Relaxed structures: I4/mmm La2O2Te(101) on I4/mmm Ba4As2O(101)

5 cells of La2O2Te(101) on 3 of Ba4As2O(101), with [13-1] along [1-1-1]; the film is strained by +1.8% and −3.4% in the plane and +0.7% along its normal. The learned potential PET-MAD placed the film on the substrate, for up to three pairs of terminations. DFT then relaxed up to 6 Å on each side of the interface, with the rest of the substrate held and the rest of the film rigid, and the same atoms of each slab alone.

The strained slab of I4/mmm La2O2Te(101) alone (50 La, 50 O and 25 Te atoms), relaxed in r2SCAN+rVV10:
125
Lattice="2.568 8.9954 0 -15.4082 0 0 0 0 32" pbc="T T F"
La -6.811 0.767 6.988
La -3.215 2.566 6.988
La 0.38 4.365 6.988
La -11.433 6.164 6.988
La -7.838 7.963 6.988
O -9.071 0.799 7.095
O -5.476 2.598 7.095
O -1.881 4.398 7.095
O 1.715 6.197 7.095
O -10.098 7.995 7.094
Te -0.421 1.271 8.118
Te -12.234 3.07 8.118
Te -8.639 4.869 8.118
Te -5.043 6.668 8.118
Te -1.448 8.468 8.118
O -7.135 1.44 9.095
O -3.54 3.239 9.096
O 0.056 5.038 9.096
O -11.757 6.837 9.095
O -8.162 8.636 9.095
La -9.46 1.613 9.358
La -5.864 3.412 9.359
La -2.269 5.211 9.36
La 1.326 7.01 9.359
La -10.487 8.809 9.359
La -2.77 1.661 10.742
La 0.826 3.461 10.742
La -10.988 5.259 10.742
La -7.392 7.059 10.742
La -3.797 8.858 10.742
O -8.702 0.057 11.065
O -5.106 1.856 11.065
O -1.511 3.655 11.065
O -13.324 5.454 11.065
O -9.729 7.253 11.065
Te 0.051 0.211 12.049
Te -11.762 2.01 12.049
Te -8.167 3.809 12.049
Te -4.572 5.608 12.049
Te -0.976 7.407 12.049
O -6.617 0.366 13.032
O -3.021 2.165 13.032
O 0.574 3.964 13.032
O -11.239 5.763 13.032
O -7.644 7.562 13.032
La -8.927 0.518 13.401
La -5.331 2.317 13.401
La -1.736 4.116 13.401
La -13.549 5.915 13.401
La -9.954 7.714 13.401
La -2.275 0.57 14.648
La -14.088 2.369 14.648
La -10.492 4.168 14.648
La -6.897 5.967 14.648
La -3.302 7.766 14.648
O -4.58 0.722 15.017
O -0.985 2.521 15.017
O -12.798 4.32 15.017
O -9.203 6.119 15.017
O -5.608 7.918 15.017
Te -11.253 0.875 15.999
Te -7.658 2.674 15.999
Te -4.063 4.473 15.999
Te -0.467 6.272 15.999
Te -12.28 8.072 15.999
O -2.512 1.03 16.983
O -14.325 2.829 16.983
O -10.73 4.628 16.983
O -7.135 6.427 16.983
O -3.54 8.226 16.983
La -4.822 1.182 17.351
La -1.227 2.981 17.351
La -13.04 4.78 17.351
La -9.445 6.579 17.351
La -5.849 8.378 17.351
La -13.579 1.234 18.599
La -9.983 3.033 18.599
La -6.388 4.832 18.599
La -2.793 6.631 18.599
La 0.802 8.43 18.599
O -0.476 1.386 18.967
O -12.289 3.186 18.967
O -8.694 4.985 18.967
O -5.098 6.784 18.967
O -1.503 8.583 18.967
Te -7.149 1.54 19.95
Te -3.554 3.339 19.95
Te 0.042 5.138 19.95
Te -11.771 6.937 19.95
Te -8.176 8.736 19.95
O -13.806 1.705 20.924
O -10.211 3.504 20.924
O -6.615 5.303 20.924
O -3.02 7.102 20.924
O 0.575 8.901 20.924
La -4.327 0.1 21.237
La -0.731 1.899 21.237
La -12.544 3.698 21.237
La -8.949 5.497 21.237
La -5.354 7.296 21.237
La -13.053 0.149 22.612
La -9.457 1.948 22.612
La -5.862 3.747 22.612
La -2.267 5.546 22.612
La 1.328 7.345 22.612
O 0.033 0.324 22.881
O -11.78 2.123 22.881
O -8.184 3.922 22.881
O -4.589 5.721 22.881
O -0.994 7.52 22.881
Te -6.689 0.513 23.893
Te -3.093 2.312 23.893
Te 0.502 4.112 23.893
Te -11.311 5.911 23.893
Te -7.716 7.71 23.893
O -13.435 0.953 24.869
O -9.84 2.752 24.869
O -6.245 4.551 24.869
O -2.65 6.35 24.869
O 0.946 8.149 24.869
La -0.286 0.983 24.994
La -12.099 2.783 24.994
La -8.504 4.582 24.994
La -4.909 6.381 24.994
La -1.313 8.18 24.994

The interface (30 As, 60 Ba, 50 La, 65 O and 25 Te atoms), relaxed in r2SCAN+rVV10:
230
Lattice="2.568 8.9954 0 -15.4082 0 0 0 0 57.6" pbc="T T F"
Ba -12.845 6.995 7.132
Ba -7.709 6.995 7.132
Ba -2.573 6.995 7.132
O -10.277 7.694 7.32
O -5.141 7.694 7.32
O -0.005 7.694 7.32
Ba -12.847 0.966 8.374
Ba -7.711 0.966 8.374
Ba -2.575 0.966 8.374
As -12.837 4.229 9.144
As -7.701 4.229 9.144
As -2.565 4.229 9.144
Ba -10.27 6.248 9.485
Ba -5.134 6.248 9.485
Ba 0.002 6.248 9.485
As -12.846 8.772 10.2
As -7.71 8.772 10.2
As -2.574 8.772 10.2
Ba -10.273 2.93 11.269
Ba -5.137 2.93 11.269
Ba -0.001 2.93 11.269
Ba -12.84 5.865 12.062
O -10.272 5.865 12.062
Ba -7.704 5.865 12.062
O -5.136 5.865 12.062
Ba -2.568 5.865 12.062
O 0 5.865 12.062
Ba -10.272 8.759 12.924
Ba -5.136 8.759 12.924
Ba 0 8.759 12.924
As -12.84 2.888 13.854
As -7.704 2.888 13.854
As -2.568 2.888 13.854
Ba -10.272 5.132 14.523
Ba -5.136 5.132 14.523
Ba 0 5.132 14.523
As -12.84 7.376 15.191
As -7.704 7.376 15.191
As -2.568 7.376 15.191
Ba -10.272 1.505 16.122
Ba -5.136 1.505 16.122
Ba 0 1.505 16.122
Ba -12.84 4.399 16.984
O -10.272 4.399 16.984
Ba -7.704 4.399 16.984
O -5.136 4.399 16.984
Ba -2.568 4.399 16.984
O 0 4.399 16.984
Ba -10.272 7.293 17.846
Ba -5.136 7.293 17.846
Ba 0 7.293 17.846
As -12.84 1.422 18.777
As -7.704 1.422 18.777
As -2.568 1.422 18.777
Ba -10.272 3.666 19.445
Ba -5.136 3.666 19.445
Ba 0 3.666 19.445
As -12.84 5.91 20.113
As -7.704 5.91 20.113
As -2.568 5.91 20.113
Ba -10.272 0.038 21.044
Ba -5.136 0.038 21.044
Ba 0 0.038 21.044
Ba -12.84 2.933 21.906
O -10.272 2.933 21.906
Ba -7.704 2.933 21.906
O -5.136 2.933 21.906
Ba -2.568 2.933 21.906
O 0 2.933 21.906
Ba -10.272 5.827 22.768
Ba -5.136 5.827 22.768
Ba 0 5.827 22.768
As -10.272 8.951 23.699
As -5.136 8.951 23.699
As 0 8.951 23.699
Ba -10.272 2.199 24.367
Ba -5.136 2.199 24.367
Ba 0 2.199 24.367
As -12.84 4.443 25.036
As -7.704 4.443 25.036
As -2.568 4.443 25.036
Ba -12.684 7.658 25.7
Ba -7.632 7.603 25.975
Ba -2.911 7.682 26.008
O -5.14 1.107 26.71
Ba -12.809 1.483 26.74
O -0.027 1.036 26.765
Ba -7.577 1.579 26.981
O -10.245 1.671 26.97
Ba -2.693 1.213 27.067
Ba -10.236 4.449 27.383
Ba -0.035 4.734 27.496
Ba -5.02 4.546 27.764
As -10.287 7.55 28.392
As -5.412 7.664 28.579
Ba -15.233 0.579 29.14
Ba -10.145 1.105 29.381
As -13.093 3.091 29.497
As -2.806 3.036 29.683
As -7.722 3.516 29.659
As 0.22 7.363 29.669
Ba -5.258 1.109 30.442
Ba -8.011 6.736 30.415
Ba -12.21 5.806 30.873
Ba -0.358 4.114 31.141
La -1.352 0.314 32.283
La -12.77 1.912 32.357
La -9.027 3.51 32.438
La -5.387 5.225 32.356
La -1.903 7.116 32.409
O 0.286 2.022 32.527
O -3.56 0.229 32.621
O -11.378 3.813 32.596
O -7.746 5.453 32.636
O -4.136 7.118 32.584
Te -9.931 0.368 33.287
Te -11.002 7.768 33.51
Te -6.33 2.232 33.719
Te 0.912 5.968 33.733
Te -2.692 4.057 33.778
O -1.325 0.654 34.568
O -13.044 2.464 34.587
O -9.406 4.222 34.645
O -5.792 5.934 34.551
O -2.25 7.763 34.624
La -4.564 7.902 34.817
La 0.042 2.559 34.934
La -11.713 4.396 34.909
La -8.114 6.158 34.855
La -3.646 0.777 34.991
La -12.269 0.847 36.214
La 2.083 8.053 36.204
La -8.649 2.641 36.257
La -5.064 4.427 36.254
La -1.492 6.213 36.26
O -14.595 1.007 36.555
O -10.99 2.783 36.56
O -7.394 4.614 36.584
O -3.827 6.415 36.585
O -0.224 8.209 36.595
Te -5.849 1.166 37.562
Te -2.254 2.965 37.562
Te 1.341 4.764 37.562
Te -10.472 6.563 37.562
Te -6.876 8.363 37.562
O -12.517 1.321 38.545
O -8.921 3.12 38.545
O -5.326 4.919 38.545
O -1.731 6.718 38.545
O 1.865 8.517 38.545
La -14.826 1.473 38.914
La -11.231 3.272 38.914
La -7.636 5.071 38.914
La -4.041 6.87 38.914
La -0.446 8.669 38.914
La -8.175 1.525 40.161
La -4.58 3.324 40.161
La -0.984 5.123 40.161
La -12.797 6.922 40.161
La -9.202 8.721 40.161
O -10.48 1.677 40.53
O -6.885 3.476 40.53
O -3.29 5.276 40.53
O 0.305 7.074 40.53
O -11.508 8.874 40.53
Te -5.34 0.031 41.512
Te -1.745 1.83 41.512
Te -13.558 3.63 41.512
Te -9.963 5.429 41.512
Te -6.367 7.228 41.512
O -12.008 0.186 42.496
O -8.412 1.985 42.496
O -4.817 3.784 42.496
O -1.222 5.584 42.496
O -13.035 7.383 42.496
La -14.318 0.338 42.864
La -10.722 2.137 42.864
La -7.127 3.936 42.864
La -3.532 5.736 42.864
La 0.064 7.535 42.864
La -7.666 0.39 44.112
La -4.07 2.189 44.112
La -0.475 3.988 44.112
La -12.288 5.787 44.112
La -8.693 7.587 44.112
O -9.971 0.542 44.48
O -6.376 2.342 44.48
O -2.781 4.141 44.48
O 0.814 5.94 44.48
O -10.999 7.739 44.48
Te -1.236 0.696 45.463
Te -13.049 2.495 45.463
Te -9.454 4.294 45.463
Te -5.858 6.093 45.463
Te -2.263 7.892 45.463
O -7.893 0.861 46.437
O -4.298 2.66 46.437
O -0.702 4.459 46.437
O -12.515 6.258 46.437
O -8.92 8.057 46.437
La -10.226 1.055 46.75
La -6.631 2.854 46.75
La -3.036 4.654 46.75
La 0.559 6.453 46.75
La -11.254 8.252 46.75
La -3.545 1.104 48.125
La 0.051 2.903 48.125
La -11.762 4.702 48.125
La -8.167 6.502 48.125
La -4.572 8.301 48.125
O -5.867 1.279 48.394
O -2.272 3.078 48.394
O 1.324 4.877 48.394
O -10.489 6.676 48.394
O -6.894 8.475 48.394
Te -12.589 1.469 49.407
Te -8.993 3.268 49.407
Te -5.398 5.067 49.407
Te -1.803 6.866 49.407
Te 1.792 8.665 49.407
O -7.522 0.109 50.382
O -3.927 1.908 50.382
O -0.332 3.707 50.382
O -12.145 5.506 50.382
O -8.55 7.305 50.382
La -9.781 0.14 50.508
La -6.186 1.939 50.508
La -2.591 3.738 50.508
La 1.004 5.537 50.508
La -10.809 7.336 50.508
